Relaxed structures: amorphous SiO2/HfO2 with an oxide layer of 75% Pa and 25% Ta

Each slab has the added oxide between SiO2 below and HfO2 above. Learned potentials melted, quenched and relaxed it. DFT then relaxed only its middle, for up to 12 steps.

A slab (Hf24O116Pa6Si24Ta2), relaxed in r2SCAN:
172
Lattice="10.5 0 0 0 10.5 0 0 0 30" pbc="T T F"
O 6.674 5.241 5.313
O 9.338 4.465 5.453
O 8.583 6.984 5.542
O 5.724 2.921 5.557
O 5.652 0.36 5.686
O 0.932 2.723 5.829
O 3.814 4.537 5.768
O 0.122 8.522 5.784
O 7.84 9.416 5.78
Si 8.158 5.497 5.942
O 5.369 8.294 5.933
O 1.144 0.239 6.027
Si 5.435 4.437 6.011
O 3.397 1.702 6.12
O 3.029 6.829 6.149
Si 9.041 8.372 6.198
Si 5.002 1.686 6.303
Si 6.322 9.556 6.346
Si 0.051 3.935 6.407
Si 1.845 1.586 6.53
O 1.177 5.092 6.629
Si 1.333 9.261 6.631
Si 2.759 5.348 6.73
O 2.973 9.179 6.674
Si 4.019 7.942 6.765
O 5.596 4.886 7.574
O 8.157 5.403 7.57
O 5.412 1.902 7.848
O 9.838 3.473 7.802
O 8.956 8.503 7.82
O 6.14 9.698 7.964
O 1.737 1.59 8.149
O 4.577 7.365 8.201
O 0.969 8.95 8.188
O 3.217 5.222 8.313
Si 8.679 4.283 8.62
Si 4.744 5.787 8.627
Si 9.995 9.21 8.833
O 9.903 0.354 8.882
O 7.448 3.324 9.078
Si 6.165 2.345 9.198
Si 0.806 1.096 9.385
Si 5.887 9.947 9.519
O 6.544 0.911 9.923
O 9.375 4.863 9.947
O 4.318 10.01 9.903
O 5.093 3.208 10.049
O 5.289 6.051 10.124
O 1.776 0.054 10.162
O 9.791 8.524 10.282
O 6.5 8.652 10.253
O 0.457 2.176 10.527
Si 3.206 0.105 10.905
O 7.648 6.466 10.917
Si 6.214 7.173 10.905
O 3.641 1.568 11.42
Si 8.764 5.404 11.352
Si 4.41 2.988 11.508
Si 9.772 8.083 11.848
O 3.303 4.105 11.866
O 9.935 6.41 12.013
Si 0.208 2.054 12.144
O 8.158 4.215 12.243
O 2.984 9.72 12.234
O 9.137 1.728 12.349
O 5.723 7.554 12.386
O 5.627 2.958 12.592
O 8.448 8.572 12.649
O 0.529 8.766 12.555
O 0.624 3.519 12.719
O 1.033 0.862 12.91
Ta 7.488 2.461 12.986
O 2.721 6.998 13.068
Si 1.601 9.836 13.101
O 6.838 0.602 13.186
Pa 1.973 5.096 13.201
Pa 6.647 9.046 13.651
O 3.876 5.143 14.33
O 4.695 8.962 14.468
O 1.997 9.37 14.606
O 7.8 2.88 14.705
Pa 3.232 7.676 15.032
O 1.874 3.871 15.14
O 6.86 7.323 15.083
O 1.385 6.598 15.162
Pa 4.193 3.783 15.898
O 6.09 4.251 16.102
O 6.959 9.775 16.068
O 9.425 8.097 16.192
O 4.906 1.619 16.282
O 10.001 3.285 16.323
Si 1.027 3.69 16.542
Hf 7.973 3.587 16.592
O 3.76 5.675 16.848
Hf 0.412 7.016 16.92
Pa 7.556 7.709 16.904
O 8.314 5.633 17.144
Ta 5.832 0.314 17.222
O 4.64 9.245 17.224
O 7.446 1.79 17.331
O 2.2 2.806 17.304
O 1.017 5.127 17.393
O 2.054 7.983 17.459
O 1.925 0.284 18.737
Hf 3.182 9.19 18.723
O 4.399 0.613 18.836
O 4.341 3.648 18.786
O 7.016 3.932 18.778
Pa 2.996 5.505 18.849
O 9.836 7.014 18.754
O 9.656 0.402 18.901
O 9.425 3.574 19.02
O 7.021 7.226 19.021
O 6.826 10.482 18.998
O 4.175 7.322 19.082
Hf 8.281 1.724 19.213
Hf 2.834 2.055 19.187
Hf 8.303 5.439 19.305
O 1.891 3.85 19.627
O 1.615 8.86 20.227
Hf 0.424 0.089 20.347
O 1.804 6.253 20.296
Hf 5.709 3.761 20.373
Hf 5.54 0.44 20.525
Hf 5.579 7.104 20.495
Hf 0.226 7.408 20.54
O 6.819 2.023 20.648
Hf 0.21 3.521 20.58
O 1.47 1.808 20.7
O 6.889 5.452 20.798
O 4.693 9.059 20.836
O 4.254 2.04 20.932
O 4.384 5.442 20.861
O 9.666 5.458 20.935
O 9.483 1.922 21.018
O 9.601 9.032 21.042
O 0.248 0.239 22.631
O 5.496 0.231 22.627
O 0.242 3.748 22.628
O 5.49 3.734 22.622
O 5.498 7.229 22.63
O 0.25 7.254 22.639
O 2.967 0.238 22.824
O 8.217 0.238 22.827
O 2.961 3.737 22.815
O 8.214 3.744 22.822
O 2.968 7.24 22.827
O 8.22 7.242 22.834
Hf 4.078 1.988 23.104
Hf 9.327 1.993 23.108
Hf 4.081 5.487 23.105
Hf 9.332 5.492 23.118
Hf 4.083 8.988 23.11
Hf 9.336 8.993 23.122
Hf 1.494 0.241 24.216
Hf 6.743 0.236 24.215
Hf 1.493 3.741 24.212
Hf 6.739 3.737 24.21
Hf 1.499 7.242 24.222
Hf 6.744 7.235 24.218
O 0.193 2 24.582
O 2.637 1.992 24.634
O 5.442 1.987 24.581
O 7.884 1.989 24.633
O 0.201 5.496 24.592
O 2.643 5.487 24.633
O 5.446 5.48 24.584
O 7.889 5.485 24.643
O 0.199 9 24.603
O 2.643 8.993 24.639
O 5.447 8.984 24.588
O 7.889 8.989 24.645

A slab (Hf24O116Pa6Si24Ta2), relaxed in r2SCAN:
172
Lattice="10.5 0 0 0 10.5 0 0 0 30" pbc="T T F"
O 9.456 5.36 5.396
O 6.75 5.894 5.418
O 4.896 7.964 5.392
O 4.37 0.25 5.692
O 0.571 7.324 5.692
O 1.628 4.806 5.778
O 4.18 5.397 5.85
O 2.514 9.02 5.793
Si 5.356 6.507 6.011
O 3.513 2.834 6.137
Si 0.357 5.767 6.131
Si 4.083 9.208 6.116
O 0.042 10.028 6.146
O 6.089 2.103 6.159
Si 8.049 5.33 6.223
Si 1.043 8.726 6.353
Si 4.574 1.642 6.51
Si 3.06 4.377 6.451
O 7.927 3.803 6.731
O 8.487 1.21 6.928
Si 7.349 2.369 7.139
Si 9.803 0.37 7.35
O 8.207 6.273 7.543
O 5.62 6.753 7.593
O 4.476 9.098 7.697
O 0.142 5.611 7.752
O 1.114 8.47 7.945
O 4.504 1.344 8.115
O 0.369 1.413 8.055
O 2.906 4.525 8.074
Si 4.758 7.742 8.531
O 9.441 9.755 8.479
O 6.78 2.412 8.676
Si 9.351 6.058 8.657
O 3.315 7.041 8.697
Si 0.017 8.71 9.103
Si 5.439 1.785 9.339
Si 2.983 5.595 9.284
O 9.557 7.461 9.392
Si 0.364 1.813 9.648
O 0.844 3.33 9.768
O 9.428 5.039 9.938
O 5.393 7.894 10.001
O 1.582 5.752 10.084
O 5.937 0.489 10.157
O 9.379 1.63 10.333
O 4.593 2.738 10.311
O 4.21 5.256 10.3
O 0.872 8.923 10.427
Si 0.424 4.691 10.508
O 1.406 0.989 10.586
Si 4.478 4.012 11.312
O 3.187 7.902 11.502
Si 4.82 7.938 11.53
Si 6.186 0.156 11.702
Si 1.653 8.405 11.733
Si 8.922 1.37 11.882
O 7.8 0.143 11.992
O 0.576 4.581 12.121
O 5.412 9.33 12.095
Si 1.377 0.736 12.197
O 3.143 3.974 12.239
O 5.779 4.011 12.252
O 5.363 1.28 12.599
O 8.153 2.572 12.607
O 5.45 6.883 12.577
O 1.792 9.746 12.631
O 10.325 1.015 12.668
O 0.706 7.493 12.659
O 2.631 1.554 12.822
Si 1.917 4.597 13.07
Si 4.002 1.192 13.585
O 2.407 5.974 13.774
Pa 6.565 3.005 14.001
O 7.949 5.864 14.055
Ta 6.383 6.666 14.273
O 1.38 3.825 14.404
O 4.014 10.292 14.381
O 6.876 8.506 14.61
O 4.465 2.288 14.698
O 5.324 5.034 14.711
Pa 1.117 7.346 14.776
O 6.848 1.049 14.973
O 10.411 9.069 15.092
O 1.281 1.292 15.202
O 8.177 3.573 15.273
Pa 8.297 9.864 15.508
Ta 1.216 2.927 16.038
O 10.164 6.295 15.966
O 2.251 8.668 16.016
Pa 4.834 0.131 16.33
O 6.561 6.474 16.334
Pa 8.481 5.11 16.539
O 9.525 0.502 16.559
O 3.02 6.267 16.625
Hf 0.995 10.327 16.567
O 2.887 3.301 16.8
Pa 4.542 4.955 16.789
O 6.096 3.579 16.982
O 10.268 3.749 16.976
O 6.704 9.949 17.014
O 4.685 8.606 17.102
O 2.969 0.42 17.241
O 8.564 8.406 17.176
O 0.978 1.659 17.839
Hf 2.768 7.961 17.989
Hf 6.549 8.039 17.974
O 0.965 9.057 18.157
O 4.994 1.21 18.422
O 8.223 3.946 18.469
O 5.066 6.415 18.468
O 8.204 6.473 18.509
O 1.224 6.61 18.638
O 8.13 1.483 18.659
Hf 2.915 2.169 18.716
Hf 9.936 7.79 18.721
Hf 6.477 2.664 18.882
Hf 9.94 2.624 18.977
O 4.336 3.796 18.956
O 1.586 3.531 19.393
O 3.59 8.948 19.521
O 6.475 9.321 19.575
O 9.283 9.102 19.905
Hf 8.185 0.143 20.203
Hf 1.149 5.311 20.199
Hf 8.176 5.272 20.196
Hf 4.883 5.382 20.22
Hf 4.742 10.381 20.189
O 6.511 4.024 20.34
O 9.881 4.114 20.329
O 3.23 1.293 20.469
O 9.941 6.588 20.548
O 6.404 1.288 20.633
O 9.809 1.383 20.566
O 3.013 6.11 20.615
O 6.519 6.539 20.685
O 1.224 0.096 22.292
O 4.734 0.096 22.293
O 8.225 0.095 22.296
O 1.224 5.347 22.292
O 4.731 5.347 22.294
O 8.225 5.344 22.296
O 1.224 2.62 22.485
O 4.726 2.621 22.486
O 8.223 2.619 22.492
O 1.226 7.871 22.484
O 4.729 7.871 22.488
O 8.227 7.87 22.49
Hf 2.976 1.507 22.776
Hf 6.475 1.504 22.781
Hf 9.974 1.505 22.778
Hf 2.977 6.757 22.776
Hf 6.477 6.754 22.779
Hf 9.975 6.756 22.777
Hf 1.225 4.091 23.874
Hf 4.726 4.091 23.876
Hf 8.225 4.09 23.879
Hf 1.228 9.341 23.874
Hf 4.73 9.341 23.876
Hf 8.228 9.34 23.879
O 2.977 0.133 24.244
O 2.975 5.383 24.245
O 9.974 5.383 24.25
O 6.476 0.131 24.255
O 9.976 0.133 24.251
O 2.974 2.943 24.3
O 6.473 2.94 24.306
O 9.976 2.942 24.303
O 6.475 5.381 24.253
O 2.977 8.193 24.301
O 6.477 8.19 24.305
O 9.979 8.192 24.302

A slab (Hf24O116Pa6Si24Ta2), relaxed in r2SCAN:
172
Lattice="10.5 0 0 0 10.5 0 0 0 30" pbc="T T F"
O 3.771 7.743 5.329
O 9.585 5.311 5.432
O 9.933 0.17 5.607
O 9.465 2.635 5.555
O 1.26 6.575 5.606
O 5.697 9.625 5.609
O 1.648 9.165 5.707
O 7.476 1.032 5.97
Si 2.315 7.725 6.025
O 9.752 8.157 5.985
O 6.062 6.858 6.1
Si 5.131 8.196 6.116
Si 10.224 6.617 6.17
Si 9.016 1.282 6.323
O 4.958 1.707 6.306
Si 0.182 9.459 6.323
Si 6.038 0.501 6.432
Si 9.757 3.975 6.361
O 5.662 4.224 6.674
O 0.708 3.971 7.078
Si 4.71 3.021 7.244
O 3.136 3.356 7.272
Si 5.891 5.716 7.274
O 8.655 4.036 7.549
O 2.402 7.455 7.635
O 9.818 6.382 7.742
O 4.741 8.423 7.687
O 9.345 1.273 7.944
O 0.458 9.829 7.899
O 6.136 0.165 7.992
Si 1.774 3.389 8.143
O 4.539 5.926 8.166
O 7.151 5.95 8.263
Si 8.667 5.42 8.383
Si 3.788 7.325 8.442
O 1.317 1.88 8.574
Si 0.189 0.711 8.732
O 5.104 2.772 8.789
O 1.847 4.378 9.419
Si 6.744 0.092 9.473
O 7.219 1.595 9.858
O 8.011 9.664 9.891
Si 6.079 2.728 10.042
O 8.868 5.447 10.013
O 3.693 7.473 10.056
O 6.75 4.126 10.245
O 10.358 0.367 10.264
O 5.465 10.2 10.413
Si 2.465 4.276 10.917
O 3.941 4.976 10.913
Si 9.227 9.934 10.957
O 2.47 2.697 11.225
Si 4.339 6.534 11.238
O 5.993 6.633 11.174
O 5.195 2.228 11.308
Ta 7.451 5.473 11.393
O 9.849 8.515 11.407
Si 4.945 0.638 11.609
O 3.392 0.417 11.976
O 1.674 4.983 12.131
O 8.739 0.191 12.334
Si 2.679 1.782 12.531
O 8.614 6.491 12.563
O 3.868 6.89 12.74
O 6.806 4.362 12.824
Si 9.705 7.659 12.787
O 5.873 0.469 12.906
O 1.294 1.486 13.302
O 0.621 7.124 13.323
O 3.659 2.479 13.631
O 5.965 8.441 13.734
O 9.2 8.693 13.945
Si 8.817 10.246 13.892
Pa 2.087 5.823 14.039
Si 5.918 9.973 14.177
Pa 5.535 3.387 14.319
O 4.096 5.054 14.457
Hf 5.204 6.892 14.721
O 7.407 10.443 14.743
O 9.643 0.722 14.885
O 1.328 4.014 15.003
O 4.807 10.477 15.193
O 3.463 7.628 15.285
Pa 1.085 1.872 15.369
O 6.415 5.187 15.386
O 1.677 10.139 15.483
O 7.633 2.639 16.004
O 5.063 2.648 16.077
O 1.349 6.818 16.09
O 9.344 5.23 16.176
O 5.996 7.788 16.373
Ta 2.267 8.727 16.463
Hf 8.361 0.842 16.681
O 2.73 1.9 16.744
Hf 7.718 4.469 16.781
Hf 4.592 0.797 16.991
O 8.512 9.294 16.956
O 10.18 1.862 17.066
Hf 0.318 5.753 17.361
O 6.46 0.197 17.47
O 3.632 9.541 17.464
O 1.037 3.976 17.922
O 4.226 4.892 17.874
O 0.966 8.76 17.866
Pa 6.962 8.477 17.974
Hf 2.958 3.339 18.233
O 6.832 5.827 18.152
O 9.378 6.585 18.634
O 8.554 3.881 18.687
O 4.52 2.064 18.782
Si 5.341 5.584 18.82
O 8.667 1.086 18.865
Hf 10.204 2.614 19.084
O 1.432 6.454 19.105
O 4.986 7.163 19.131
O 1.574 1.769 19.199
Hf 0.093 8.092 19.511
O 8.637 8.834 19.503
O 5.748 4.537 20.035
O 6.246 9.452 20.067
O 3.01 4.054 20.17
Pa 8.493 5.423 20.35
O 3.029 9.589 20.307
O 10.407 4.308 20.407
Pa 8.355 0.062 20.634
Hf 4.99 2.74 20.609
Hf 4.538 8.437 20.623
Hf 1.727 0.522 20.701
O 0.114 9.725 20.67
Hf 1.717 5.447 20.764
O 10.095 1.619 21.029
O 7.135 6.71 21.025
O 6.72 1.697 21.095
O 10.297 6.779 21.15
O 3.357 1.662 21.243
O 3.223 6.878 21.207
O 1.516 3.21 22.77
O 5.022 3.21 22.764
O 8.52 3.211 22.767
O 1.521 8.461 22.78
O 5.023 8.462 22.781
O 8.524 8.464 22.782
O 1.52 0.684 22.968
O 5.021 0.682 22.967
O 8.521 0.683 22.975
O 1.522 5.935 22.968
O 5.022 5.936 22.964
O 8.521 5.938 22.969
Hf 3.271 1.8 23.251
Hf 6.771 1.798 23.252
Hf 10.27 1.801 23.256
Hf 3.272 7.052 23.261
Hf 6.771 7.053 23.261
Hf 10.272 7.054 23.262
Hf 5.021 4.463 24.349
Hf 1.52 4.464 24.355
Hf 8.519 4.462 24.353
Hf 1.521 9.717 24.363
Hf 5.02 9.717 24.364
Hf 8.521 9.715 24.367
O 3.272 3.171 24.72
O 6.769 3.169 24.721
O 10.267 3.171 24.728
O 3.271 8.423 24.735
O 6.772 8.421 24.736
O 10.274 8.423 24.738
O 3.271 0.367 24.785
O 6.767 0.364 24.788
O 10.272 0.366 24.789
O 3.272 5.611 24.782
O 6.769 5.61 24.782
O 10.271 5.611 24.782

A slab (Hf24O116Pa6Si24Ta2), relaxed in r2SCAN:
172
Lattice="10.5 0 0 0 10.5 0 0 0 30" pbc="T T F"
O 0.125 0.099 5.337
O 0.422 7.996 5.394
O 2.744 9.601 5.543
O 8.546 9.056 5.64
O 8.246 1.367 5.761
Si 1.164 9.407 5.802
O 7.656 3.997 5.945
O 8.871 6.288 5.904
Si 9.131 0.048 6.043
Si 9.46 7.758 6.124
O 4.395 0.877 6.493
O 6.388 6.367 6.48
O 4.925 8.612 6.558
Si 7.702 5.45 6.68
Si 3.871 9.848 6.728
Si 7.792 2.586 6.751
O 3.899 6.18 7.201
Si 5.206 7.167 7.241
O 3.931 3.467 7.305
O 6.352 2.299 7.404
O 1.158 9.436 7.414
Si 4.771 2.083 7.536
O 9.299 10.493 7.673
O 9.624 7.905 7.76
O 8.867 2.793 7.962
Si 3.706 4.853 8.136
Si 10.282 9.322 8.22
O 7.91 5.144 8.285
O 3.472 9.816 8.316
O 2.251 5.004 8.835
O 5.641 7.363 8.806
O 4.45 1.598 9.05
O 10.181 4.761 8.973
Si 8.786 3.986 9.073
O 4.79 5.032 9.403
Si 3.661 0.306 9.568
Si 1.032 4.646 9.77
O 10.294 9.383 9.843
O 2.198 0.741 10.11
Si 5.245 6.455 10.088
O 1.075 3.152 10.391
O 8.541 3.311 10.512
O 4.587 10.24 10.745
O 1.008 5.849 10.832
O 3.97 7.001 10.986
Si 1.957 1.997 11.098
O 6.534 6.589 11.091
O 8.897 0.64 11.245
Si 9.572 9.64 11.288
O 3.4 2.664 11.441
O 8.455 8.439 11.551
Si 8.56 2.174 11.723
Si 7.108 7.751 12.085
O 7.024 2.238 12.261
Si 4.789 9.932 12.306
Si 1.228 5.8 12.4
O 6.045 8.92 12.358
O 1.321 1.536 12.487
Si 3.552 7.433 12.492
O 0.114 9.464 12.521
O 5.093 4.098 12.716
O 2.332 4.668 12.728
O 3.472 9.034 12.717
Si 3.559 3.588 12.754
O 9.555 2.593 12.936
O 1.982 7.159 12.87
O 10.304 5.691 13.093
Si 6.421 3.32 13.31
O 4.865 0.576 13.389
O 4.544 6.711 13.527
O 7.198 7.009 13.604
O 7.595 4.374 13.671
O 3.139 2.851 14.129
Pa 0.64 2.288 14.376
Pa 1.155 9.219 14.402
Si 5.803 6.751 14.546
O 5.914 2.597 14.65
Pa 8.97 5.566 14.717
O 2.238 0.489 14.788
O 10.127 0.485 15.01
O 10.051 7.616 15.028
O 10.299 4.092 15.234
Pa 4.338 1.384 15.34
O 2.665 8.219 15.396
O 5.821 5.411 15.451
O 5.714 7.991 15.552
O 4.358 10.26 16.54
O 0.866 2 16.701
O 3.399 3.053 16.713
O 8.512 6.377 16.725
Hf 4.143 8.247 16.686
O 0.621 9.365 16.686
O 8.653 1.931 16.751
Hf 4.857 4.534 17.036
Ta 9.911 7.774 17.001
Ta 10.017 0.581 17.078
O 5.879 2.733 17.163
O 3.699 6.278 17.275
O 8.71 9.503 17.258
O 0.78 6.617 17.381
Pa 7.498 2.595 18.439
Pa 2.235 2.589 18.521
O 6.212 4.866 18.53
O 1.077 4.349 18.644
O 0.95 0.538 18.691
O 3.997 8.508 18.736
O 6.459 0.677 18.809
Hf 2.223 6.06 18.843
O 9.028 0.865 18.921
O 3.657 4.331 18.883
O 8.813 4.41 18.942
O 6.617 7.889 18.862
O 3.591 0.938 18.996
O 9.236 7.731 18.961
Hf 7.709 6.168 19.246
O 1.55 7.968 19.239
Hf 7.695 9.6 19.209
Hf 2.428 9.725 19.457
O 6.211 2.772 20.253
Hf 5.095 0.978 20.424
O 0.988 2.554 20.376
Hf 10.242 4.293 20.402
Hf 5.13 7.927 20.404
Hf 10.281 0.898 20.532
Hf 4.982 4.459 20.453
O 0.94 5.982 20.556
Hf 10.498 7.82 20.573
O 6.264 6.142 20.707
O 3.692 6.258 20.657
O 6.216 9.649 20.706
O 9.008 2.604 20.935
O 3.794 2.69 20.938
O 8.944 6.14 20.923
O 8.94 9.605 20.854
O 0.985 9.72 20.902
O 3.72 9.681 20.973
O 4.847 0.904 22.565
O 10.1 0.905 22.577
O 4.848 4.411 22.57
O 10.099 4.408 22.578
O 4.847 7.904 22.567
O 10.1 7.902 22.577
O 2.321 0.904 22.763
O 7.572 0.905 22.767
O 2.318 4.408 22.758
O 7.573 4.406 22.767
O 2.317 7.901 22.764
O 7.571 7.906 22.77
Hf 3.437 2.657 23.045
Hf 3.438 6.155 23.05
Hf 3.435 9.653 23.047
Hf 8.69 2.655 23.058
Hf 8.69 6.157 23.061
Hf 8.688 9.655 23.059
Hf 0.855 0.903 24.158
Hf 6.098 0.904 24.152
Hf 0.856 4.404 24.159
Hf 6.101 4.405 24.155
Hf 0.853 7.902 24.162
Hf 6.097 7.905 24.156
O 4.805 2.656 24.519
O 10.059 2.655 24.532
O 4.803 6.164 24.528
O 10.057 6.161 24.538
O 4.804 9.656 24.52
O 10.06 9.657 24.531
O 2.002 2.657 24.574
O 7.246 2.655 24.579
O 2.002 6.15 24.581
O 7.245 6.154 24.583
O 2.003 9.652 24.58
O 7.246 9.656 24.583

A slab (Hf24O116Pa6Si24Ta2), relaxed in r2SCAN:
172
Lattice="10.5 0 0 0 10.5 0 0 0 30" pbc="T T F"
O 7.008 1.477 5.38
O 7.602 4.289 5.414
O 7.91 9.407 5.466
O 3.692 1.853 5.581
O 8.846 6.849 5.639
O 3.615 4.779 5.681
O 2.352 7.379 5.756
O 5.194 10.15 5.785
O 0.074 8.82 5.989
Si 6.789 10.482 6.025
O 2.514 9.981 6.083
Si 7.038 2.917 6.15
Si 9.007 8.393 6.192
Si 3.836 0.393 6.335
Si 3.943 3.288 6.335
Si 7.943 5.652 6.286
Si 2.973 6.073 6.504
Si 1.629 8.667 6.477
O 6.534 6.389 6.598
O 5.534 3.272 6.691
O 8.116 2.613 7.316
O 1.665 5.462 7.255
O 4.109 6.675 7.51
O 2.869 3.189 7.565
O 8.678 5.124 7.65
O 6.96 10.434 7.646
O 8.649 8.45 7.79
O 3.984 0.674 7.94
O 0.127 3.354 7.869
Si 5.672 6.67 7.929
Si 1.584 4.051 8.033
O 1.655 8.47 8.103
Si 9.042 3.619 8.164
O 6.181 8.06 8.625
Si 7.398 9.168 8.566
O 5.913 5.393 8.898
Si 3.109 0.51 9.357
O 1.689 1.305 9.425
O 4.933 3.286 9.72
O 9.015 3.276 9.726
O 1.738 4.333 9.695
Si 1.81 8.43 9.661
O 3.003 9.465 9.874
O 2.084 6.925 10.097
O 7.824 9.439 10.11
Si 5.36 4.753 10.251
O 0.454 8.867 10.416
O 4.112 0.949 10.536
O 6.668 1.67 10.727
Si 2.435 5.499 10.702
O 4.022 5.492 10.706
Si 5.115 2.117 10.8
Pa 0.219 2.412 10.789
O 6.32 4.688 11.569
O 9.114 1.268 11.683
Si 7.895 9.171 11.702
O 10.35 6.714 11.896
Si 0.212 8.287 11.915
Si 7.585 1.502 12.046
O 10.288 4.025 12.056
O 1.436 1.51 12.181
O 1.955 5.284 12.218
O 4.815 2.718 12.282
O 6.814 8.108 12.305
O 9.34 9.038 12.347
O 7.039 10.43 12.497
O 4.341 8.854 12.62
Si 0.38 5.391 12.736
O 1.577 8.64 12.728
Si 5.989 3.709 12.862
O 7.269 2.694 13.085
Si 5.836 9.11 13.161
Si 2.973 8.818 13.558
Ta 1.625 1.246 14.099
O 5.509 4.415 14.207
O 3.02 10.325 14.197
O 0.081 5.705 14.272
O 1.104 3.028 14.394
O 0.236 0.208 14.555
O 3.087 7.631 14.627
O 5.894 9.463 14.688
O 3.977 2.213 14.988
O 8.438 8.294 15.233
O 7.83 1.083 15.625
O 2.858 4.782 15.678
Ta 4.59 3.822 15.843
O 7.194 5.989 15.983
Pa 9.23 6.527 15.998
O 9.326 4.142 16.079
Hf 7.393 9.813 16.145
O 1.905 1.306 16.184
O 0.576 7.992 16.284
Pa 0.952 3.684 16.401
Pa 3.923 0.638 16.552
Pa 2.689 7.004 16.648
O 6.215 3.176 16.766
O 2.597 9.395 16.768
Pa 0.392 10.044 16.844
Hf 8.14 2.623 16.895
O 10.134 1.856 17.073
O 0.89 5.699 17.072
O 4.751 7.73 17.166
O 5.722 10.149 17.34
O 4.628 5.163 17.364
O 9.014 9.622 17.406
O 3.826 2.749 17.489
Hf 6.261 6.428 17.68
O 8.369 6.899 18.017
O 8.096 1.267 18.545
O 3.565 0.335 18.626
O 1.159 3.402 18.556
O 8.905 3.703 18.661
O 2.816 7.526 18.781
O 0.814 0.339 18.962
Hf 4.652 8.991 19
Hf 4.816 3.674 19.074
Hf 10.098 2.045 19.203
O 6.388 5.013 19.158
O 6.334 7.825 19.269
O 10.396 8.142 19.59
Hf 8.421 7.722 19.881
O 6.246 2.657 20.108
O 3.696 4.935 20.076
Hf 7.789 4.114 20.238
O 5.636 10.194 20.17
Hf 7.234 0.743 20.294
Hf 2.365 0.755 20.253
Hf 1.57 7.643 20.336
Hf 1.914 4.057 20.353
O 3.492 2.427 20.554
O 1.088 5.798 20.619
O 0.928 2.242 20.747
O 3.077 9.313 20.689
O 8.451 9.578 20.708
O 8.77 2.313 20.827
O 8.633 5.916 20.77
O 2.25 0.65 22.414
O 7.5 0.633 22.413
O 2.25 4.144 22.407
O 7.5 4.133 22.408
O 7.5 7.636 22.411
O 2.249 7.652 22.41
O 4.779 0.641 22.606
O 10.029 0.643 22.609
O 4.779 4.141 22.603
O 10.029 4.14 22.609
O 4.779 7.644 22.605
O 10.027 7.645 22.61
Hf 3.664 2.391 22.892
Hf 8.915 2.39 22.895
Hf 3.667 5.892 22.889
Hf 8.917 5.89 22.894
Hf 3.662 9.393 22.896
Hf 8.913 9.393 22.898
Hf 1 0.646 24
Hf 6.248 0.636 23.997
Hf 1.004 4.143 23.995
Hf 6.252 4.136 23.993
Hf 1.002 7.646 23.997
Hf 6.25 7.636 23.996
O 2.297 2.399 24.369
O 5.103 2.389 24.42
O 7.544 2.384 24.366
O 10.354 2.395 24.425
O 2.3 5.896 24.361
O 5.106 5.889 24.417
O 7.549 5.88 24.366
O 10.359 5.895 24.42
O 2.295 9.397 24.37
O 5.102 9.389 24.424
O 7.544 9.381 24.372
O 10.352 9.398 24.426
